Relaxed surfaces of NLi6I3 (Fm-3m)

Miller indices refer to the conventional cell with roughly a = 9.5 Å. A slab's termination, or an adsorbate's site, needn't be the most stable one. Unless it was free, the lattice is the bulk crystal's, which may come from another functional.

A (111) slab (18 I, 36 Li and 6 N atoms), relaxed in r2SCAN with the first 22 atoms held:
60
Lattice="6.753 0 0 0 11.6965 0 0 0 30.8214" pbc="T T F"
I 3.377 1.949 12.654
I 0 7.798 12.654
I 0 0 14.032
I 3.377 5.848 14.032
Li 1.353 3.118 14.306
Li 5.4 3.118 14.306
Li 0 5.461 14.306
Li 2.023 8.966 14.306
Li 4.73 8.966 14.306
Li 3.377 11.31 14.306
N 0 3.899 15.411
N 3.377 9.747 15.411
Li 0 2.336 16.516
Li 1.353 4.68 16.516
Li 5.4 4.68 16.516
Li 3.377 8.184 16.516
Li 2.023 10.528 16.516
Li 4.73 10.528 16.516
I 3.377 1.949 16.789
I 0 7.798 16.789
I 0 0 18.168
I 3.377 5.848 18.168
I 0 3.99 7.364
I 0 8.163 8.434
Li 0 1.447 8.544
I 3.377 1.38 8.51
Li 1.855 5.63 8.6
Li 4.898 5.63 8.6
Li 1.35 10.742 9.184
Li 5.403 10.742 9.184
Li 3.377 7.602 9.659
N 3.377 5.73 9.847
Li 3.377 3.812 9.907
N 0 0.123 9.966
Li 1.384 1.143 10.782
Li 5.369 1.143 10.782
I 3.377 9.805 11.166
Li 2.069 5.848 11.31
Li 4.684 5.848 11.31
I 0 3.882 11.497
Li 0 10.592 11.457
I 0 3.916 19.324
Li 0 8.903 19.364
Li 2.069 1.95 19.512
Li 4.684 1.95 19.512
I 3.377 9.69 19.656
Li 1.384 6.655 20.04
Li 5.369 6.655 20.04
Li 3.377 3.985 20.915
N 0 7.675 20.855
N 3.377 2.068 20.974
Li 3.377 0.195 21.162
Li 1.35 8.752 21.637
Li 5.403 8.752 21.637
Li 1.855 2.168 22.221
Li 4.898 2.168 22.221
Li 0 6.35 22.277
I 3.377 6.417 22.311
I 0 11.332 22.388
I 0 3.808 23.457

A (111) slab (9 I, 18 Li and 3 N atoms), relaxed in r2SCAN with the first 10 atoms held:
30
Lattice="6.753 0 0 -3.3765 5.8483 0 0 0 29.443" pbc="T T F"
I 0 0 12.654
Li -1.353 3.118 12.927
Li 1.353 3.118 12.927
Li 0 5.461 12.927
N 0 3.899 14.032
Li 0 2.336 15.137
Li -1.353 4.68 15.137
Li 1.353 4.68 15.137
I 3.377 1.949 15.411
I 0 0 16.789
I 3.377 1.949 6.906
Li 0 1.605 7.659
Li -1.986 5.046 7.659
Li 1.986 5.046 7.659
N 0 0 8.644
I 0 3.899 9.274
Li 1.303 0.752 9.842
Li 5.45 0.752 9.842
Li 3.377 4.343 9.842
I 3.377 1.949 11.154
I 0 3.899 17.885
Li 1.96 1.132 18.909
Li 4.793 1.132 18.909
Li 3.377 3.585 18.909
N 3.377 1.949 19.934
I 0 0 20.704
Li 3.377 0.332 21.023
Li 1.976 2.758 21.023
Li 4.777 2.758 21.023
I 0 3.899 22.498

A (100) slab (18 I, 36 Li and 6 N atoms), relaxed in r2SCAN with the first 28 atoms held:
60
Lattice="9.5502 0 0 0 9.5502 0 0 0 28.6053" pbc="T T F"
Li 0 0 11.441
Li 4.775 4.775 11.441
I 2.388 2.388 11.915
I 7.163 2.388 11.915
I 2.388 7.163 11.915
I 7.163 7.163 11.915
Li 4.775 0 12.389
Li 0 4.775 12.389
I 0 0 14.303
Li 2.861 0 14.303
N 4.775 0 14.303
Li 6.689 0 14.303
Li 4.775 1.914 14.303
Li 0 2.861 14.303
N 0 4.775 14.303
Li 1.914 4.775 14.303
I 4.775 4.775 14.303
Li 7.636 4.775 14.303
Li 0 6.689 14.303
Li 4.775 7.636 14.303
Li 4.775 0 16.216
Li 0 4.775 16.216
I 2.388 2.388 16.69
I 7.163 2.388 16.69
I 2.388 7.163 16.69
I 7.163 7.163 16.69
Li 0 0 17.164
Li 4.775 4.775 17.164
I 7.163 2.388 7.364
I 7.163 7.163 7.364
Li 8.718 0 7.717
Li 5.607 4.775 7.717
I 4.48 0 9.42
I 0.295 4.775 9.42
Li 1.665 0 9.524
N 9.314 0 9.54
Li 9.151 1.935 9.47
Li 5.175 2.84 9.47
Li 3.111 4.775 9.524
N 5.011 4.775 9.54
Li 5.175 6.71 9.47
Li 9.151 7.615 9.47
Li 7.368 0 9.866
Li 6.957 4.775 9.866
Li 7.368 0 18.739
Li 6.957 4.775 18.739
Li 1.665 0 19.081
N 9.314 0 19.066
Li 9.151 1.935 19.135
Li 5.175 2.84 19.135
Li 3.111 4.775 19.081
N 5.011 4.775 19.066
Li 5.175 6.71 19.135
Li 9.151 7.615 19.135
I 4.48 0 19.186
I 0.295 4.775 19.186
Li 8.718 0 20.888
Li 5.607 4.775 20.888
I 7.163 2.388 21.241
I 7.163 7.163 21.241

A (110) slab (12 I, 24 Li and 4 N atoms), relaxed in r2SCAN with the first 16 atoms held:
40
Lattice="6.753 0 0 0 9.5502 0 0 0 27.116" pbc="T T F"
I 3.377 0 11.87
I 0 2.388 11.87
Li 3.377 2.861 11.87
N 3.377 4.775 11.87
Li 3.377 6.689 11.87
I 0 7.163 11.87
Li 2.023 4.775 13.223
Li 4.73 4.775 13.223
Li 1.353 0 13.893
Li 5.4 0 13.893
N 0 0 15.246
Li 0 1.914 15.246
I 3.377 2.388 15.246
I 0 4.775 15.246
I 3.377 7.163 15.246
Li 0 7.636 15.246
Li 1.576 0 7.597
Li 5.177 0 7.597
I 3.377 2.114 8.316
I 3.377 7.436 8.316
I 0 4.775 8.45
N 0 0 8.654
Li 0 1.943 8.678
Li 0 7.607 8.678
Li 1.305 0 10.057
Li 5.448 0 10.057
Li 1.991 4.775 10.472
Li 4.762 4.775 10.472
Li 1.385 0 16.644
Li 5.368 0 16.644
Li 2.071 4.775 17.059
Li 4.682 4.775 17.059
Li 3.377 2.832 18.438
Li 3.377 6.718 18.438
N 3.377 4.775 18.462
I 3.377 0 18.666
I 0 2.661 18.8
I 0 6.889 18.8
Li 1.8 4.775 19.519
Li 4.953 4.775 19.519

A (331) slab (15 I, 30 Li and 5 N atoms), relaxed in r2SCAN with the first 19 atoms held:
50
Lattice="6.753 0 0 3.3765 14.7178 0 0 0 25.6782" pbc="T T F"
Li 3.377 3.56 11.087
I 6.753 3.098 11.196
Li 5.4 10.534 11.522
Li 8.106 10.534 11.522
I 3.377 0.775 11.744
Li 2.023 5.733 11.965
Li 4.73 5.733 11.965
I 3.377 13.169 12.291
Li 6.753 12.707 12.4
N 6.753 10.845 12.839
Li 6.753 8.982 13.278
I 3.377 8.521 13.387
Li 1.353 1.239 13.713
Li 5.4 1.239 13.713
I 6.753 6.197 13.935
Li 5.4 11.155 14.156
Li 8.106 11.155 14.156
I 3.377 3.873 14.482
Li 6.753 3.412 14.591
Li 1.589 0.072 7.624
Li 5.164 0.072 7.624
I 3.377 2.361 7.698
Li 3.377 12.681 8.485
I 6.753 12.749 8.515
N 3.377 14.607 8.664
Li 6.753 1.744 8.904
Li 1.942 5.16 9.455
Li 4.811 5.16 9.455
I 3.377 10.069 9.487
I 6.753 7.12 9.612
Li 4.683 14.364 10.105
Li 8.823 14.364 10.105
Li 3.377 7.339 10.308
N 3.377 5.426 10.641
N 6.753 1.557 15.047
I 6.753 14.058 15.272
Li 3.377 14.338 15.4
Li 2.054 6.087 15.973
Li 4.699 6.087 15.973
I 3.377 11.596 16.08
Li 3.377 8.6 16.23
Li 1.481 1.794 16.321
Li 5.272 1.794 16.321
I 6.753 9.227 16.708
N 3.377 6.878 17.13
I 6.753 5.187 17.96
Li 1.795 7.463 18.015
Li 4.958 7.463 18.015
Li 3.377 5.175 18.094
I 3.377 2.418 18.284
